Relaxed structures: HfZr3Pt2

In HfZr3Pt2, every Pt atom was replaced by Ag or Hg. Each began in the structure of HfZr3Pt2, and the atoms and the lattice relaxed within its symmetry.

HfZr3Pt2 (P4mm), relaxed in LDA (VASP):
{"group": "P4mm", "cell": {"a": 3.315, "c": 10.277}, "sites": [["Hf", "1a", 0, 0, 0.004], ["Pt", "1a", 0, 0, 0.6598], ["Pt", "1b", 0.5, 0.5, 0.1552], ["Zr", "1a", 0, 0, 0.3149], ["Zr", "1b", 0.5, 0.5, 0.5039], ["Zr", "1b", 0.5, 0.5, 0.8186]]}

HfZr3Pt2 (P4mm), relaxed in r2SCAN+SOC (our DFT code):
{"group": "P4mm", "cell": {"a": 3.353, "c": 10.531}, "sites": [["Hf", "1a", 0, 0, 0.0045], ["Pt", "1a", 0, 0, 0.6593], ["Pt", "1b", 0.5, 0.5, 0.1552], ["Zr", "1a", 0, 0, 0.3147], ["Zr", "1b", 0.5, 0.5, 0.5044], ["Zr", "1b", 0.5, 0.5, 0.8183]]}

HfZr3Pt2 (P4mm), relaxed in MS-B86bl (VASP):
{"group": "P4mm", "cell": {"a": 3.341, "c": 10.551}, "sites": [["Hf", "1a", 0, 0, 0.005], ["Pt", "1a", 0, 0, 0.66], ["Pt", "1b", 0.5, 0.5, 0.1541], ["Zr", "1a", 0, 0, 0.3137], ["Zr", "1b", 0.5, 0.5, 0.5052], ["Zr", "1b", 0.5, 0.5, 0.8184]]}

HfZr3Pt2 (P4mm), relaxed in HISS (our DFT code):
{"group": "P4mm", "cell": {"a": 3.324, "c": 10.715}, "sites": [["Hf", "1a", 0, 0, 0.004], ["Pt", "1a", 0, 0, 0.6586], ["Pt", "1b", 0.5, 0.5, 0.1565], ["Zr", "1a", 0, 0, 0.3154], ["Zr", "1b", 0.5, 0.5, 0.5037], ["Zr", "1b", 0.5, 0.5, 0.8182]]}

HfZr3Pt2 (P4mm), relaxed in optB88-vdW (SIESTA):
{"group": "P4mm", "cell": {"a": 3.359, "c": 10.574}, "sites": [["Hf", "1a", 0, 0, 0.0037], ["Pt", "1a", 0, 0, 0.6593], ["Pt", "1b", 0.5, 0.5, 0.1557], ["Zr", "1a", 0, 0, 0.3153], ["Zr", "1b", 0.5, 0.5, 0.5038], ["Zr", "1b", 0.5, 0.5, 0.8186]]}

HfZr3Ag2 (P4mm), relaxed in LDA (VASP):
{"group": "P4mm", "cell": {"a": 3.175, "c": 11.802}, "sites": [["Ag", "1a", 0, 0, 0.6614], ["Ag", "1b", 0.5, 0.5, 0.1536], ["Hf", "1a", 0, 0, 0.9976], ["Zr", "1a", 0, 0, 0.3204], ["Zr", "1b", 0.5, 0.5, 0.498], ["Zr", "1b", 0.5, 0.5, 0.8253]]}

HfZr3Ag2 (P4mm), relaxed in r2SCAN+SOC (our DFT code):
{"group": "P4mm", "cell": {"a": 3.246, "c": 11.995}, "sites": [["Ag", "1a", 0, 0, 0.661], ["Ag", "1b", 0.5, 0.5, 0.1538], ["Hf", "1a", 0, 0, 0.9973], ["Zr", "1a", 0, 0, 0.3212], ["Zr", "1b", 0.5, 0.5, 0.497], ["Zr", "1b", 0.5, 0.5, 0.8261]]}

HfZr3Ag2 (P4mm), relaxed in MS-B86bl (VASP):
{"group": "P4mm", "cell": {"a": 3.252, "c": 11.923}, "sites": [["Ag", "1a", 0, 0, 0.6612], ["Ag", "1b", 0.5, 0.5, 0.1532], ["Hf", "1a", 0, 0, 0.9975], ["Zr", "1a", 0, 0, 0.3207], ["Zr", "1b", 0.5, 0.5, 0.4976], ["Zr", "1b", 0.5, 0.5, 0.8261]]}

HfZr3Hg2 (P4mm), relaxed in PBEsol (our DFT code):
{"group": "P4mm", "cell": {"a": 3.301, "c": 11.849}, "sites": [["Hf", "1a", 0, 0, 0.9956], ["Hg", "1a", 0, 0, 0.6609], ["Hg", "1b", 0.5, 0.5, 0.1562], ["Zr", "1a", 0, 0, 0.3214], ["Zr", "1b", 0.5, 0.5, 0.496], ["Zr", "1b", 0.5, 0.5, 0.8263]]}

HfZr3Hg2 (P4mm), relaxed in r2SCAN+SOC (our DFT code):
{"group": "P4mm", "cell": {"a": 3.377, "c": 11.602}, "sites": [["Hf", "1a", 0, 0, 0.9969], ["Hg", "1a", 0, 0, 0.6606], ["Hg", "1b", 0.5, 0.5, 0.1555], ["Zr", "1a", 0, 0, 0.3208], ["Zr", "1b", 0.5, 0.5, 0.4969], ["Zr", "1b", 0.5, 0.5, 0.8257]]}

HfZr3Hg2 (P4mm), relaxed in MS-B86bl (VASP):
{"group": "P4mm", "cell": {"a": 3.378, "c": 11.62}, "sites": [["Hf", "1a", 0, 0, 0.9963], ["Hg", "1a", 0, 0, 0.661], ["Hg", "1b", 0.5, 0.5, 0.155], ["Zr", "1a", 0, 0, 0.321], ["Zr", "1b", 0.5, 0.5, 0.4967], ["Zr", "1b", 0.5, 0.5, 0.8263]]}

HfZr3Hg2 (P4mm), relaxed in HSE06 (our DFT code):
{"group": "P4mm", "cell": {"a": 3.383, "c": 11.664}, "sites": [["Hf", "1a", 0, 0, 0.9952], ["Hg", "1a", 0, 0, 0.6599], ["Hg", "1b", 0.5, 0.5, 0.1572], ["Zr", "1a", 0, 0, 0.3229], ["Zr", "1b", 0.5, 0.5, 0.4952], ["Zr", "1b", 0.5, 0.5, 0.8259]]}

HfZr3Hg2 (P4mm), relaxed in HISS (our DFT code):
{"group": "P4mm", "cell": {"a": 3.394, "c": 11.571}, "sites": [["Hf", "1a", 0, 0, 0.9952], ["Hg", "1a", 0, 0, 0.6599], ["Hg", "1b", 0.5, 0.5, 0.157], ["Zr", "1a", 0, 0, 0.323], ["Zr", "1b", 0.5, 0.5, 0.4954], ["Zr", "1b", 0.5, 0.5, 0.8259]]}

HfZr3Hg2 (P4mm), relaxed in optB88-vdW (SIESTA):
{"group": "P4mm", "cell": {"a": 3.341, "c": 11.787}, "sites": [["Hf", "1a", 0, 0, 0.9956], ["Hg", "1a", 0, 0, 0.6612], ["Hg", "1b", 0.5, 0.5, 0.1548], ["Zr", "1a", 0, 0, 0.3218], ["Zr", "1b", 0.5, 0.5, 0.4951], ["Zr", "1b", 0.5, 0.5, 0.8278]]}

HfZr3Hg2 (P4mm), held on the lattice of HfZr3Pt2, relaxed in r2SCAN (our DFT code):
{"group": "P4mm", "cell": {"a": 3.35, "c": 10.57}, "sites": [["Hf", "1a", 0, 0, 0.9964], ["Hg", "1a", 0, 0, 0.6602], ["Hg", "1b", 0.5, 0.5, 0.1568], ["Zr", "1a", 0, 0, 0.322], ["Zr", "1b", 0.5, 0.5, 0.4961], ["Zr", "1b", 0.5, 0.5, 0.825]]}

HfZr3Hg2 (P4mm), held on the lattice of HfZr3Pt2, relaxed in PBEsol (our DFT code):
{"group": "P4mm", "cell": {"a": 3.333, "c": 10.392}, "sites": [["Hf", "1a", 0, 0, 0.996], ["Hg", "1a", 0, 0, 0.6598], ["Hg", "1b", 0.5, 0.5, 0.1576], ["Zr", "1a", 0, 0, 0.3225], ["Zr", "1b", 0.5, 0.5, 0.4957], ["Zr", "1b", 0.5, 0.5, 0.8248]]}

HfZr3Hg2 (P4mm), held on the lattice of HfZr3Pt2, relaxed in LDA (VASP):
{"group": "P4mm", "cell": {"a": 3.315, "c": 10.277}, "sites": [["Hf", "1a", 0, 0, 0.996], ["Hg", "1a", 0, 0, 0.6602], ["Hg", "1b", 0.5, 0.5, 0.1568], ["Zr", "1a", 0, 0, 0.3225], ["Zr", "1b", 0.5, 0.5, 0.4954], ["Zr", "1b", 0.5, 0.5, 0.8256]]}

HfZr3Hg2 (P4mm), held on the lattice of HfZr3Pt2, relaxed in r2SCAN+SOC (our DFT code):
{"group": "P4mm", "cell": {"a": 3.353, "c": 10.531}, "sites": [["Hf", "1a", 0, 0, 0.997], ["Hg", "1a", 0, 0, 0.66], ["Hg", "1b", 0.5, 0.5, 0.1567], ["Zr", "1a", 0, 0, 0.3214], ["Zr", "1b", 0.5, 0.5, 0.4966], ["Zr", "1b", 0.5, 0.5, 0.8247]]}

HfZr3Hg2 (P4mm), held on the lattice of HfZr3Pt2, relaxed in MS-B86bl (VASP):
{"group": "P4mm", "cell": {"a": 3.341, "c": 10.552}, "sites": [["Hf", "1a", 0, 0, 0.9966], ["Hg", "1a", 0, 0, 0.6606], ["Hg", "1b", 0.5, 0.5, 0.156], ["Zr", "1a", 0, 0, 0.3214], ["Zr", "1b", 0.5, 0.5, 0.4965], ["Zr", "1b", 0.5, 0.5, 0.8254]]}

HfZr3Hg2 (P4mm), held on the lattice of HfZr3Pt2, relaxed in HSE06 (our DFT code):
{"group": "P4mm", "cell": {"a": 3.337, "c": 10.631}, "sites": [["Hf", "1a", 0, 0, 0.9959], ["Hg", "1a", 0, 0, 0.6595], ["Hg", "1b", 0.5, 0.5, 0.158], ["Zr", "1a", 0, 0, 0.3228], ["Zr", "1b", 0.5, 0.5, 0.4957], ["Zr", "1b", 0.5, 0.5, 0.8245]]}

HfZr3Hg2 (P4mm), held on the lattice of HfZr3Pt2, relaxed in HISS (our DFT code):
{"group": "P4mm", "cell": {"a": 3.324, "c": 10.715}, "sites": [["Hf", "1a", 0, 0, 0.9959], ["Hg", "1a", 0, 0, 0.6597], ["Hg", "1b", 0.5, 0.5, 0.1576], ["Zr", "1a", 0, 0, 0.3226], ["Zr", "1b", 0.5, 0.5, 0.496], ["Zr", "1b", 0.5, 0.5, 0.8246]]}
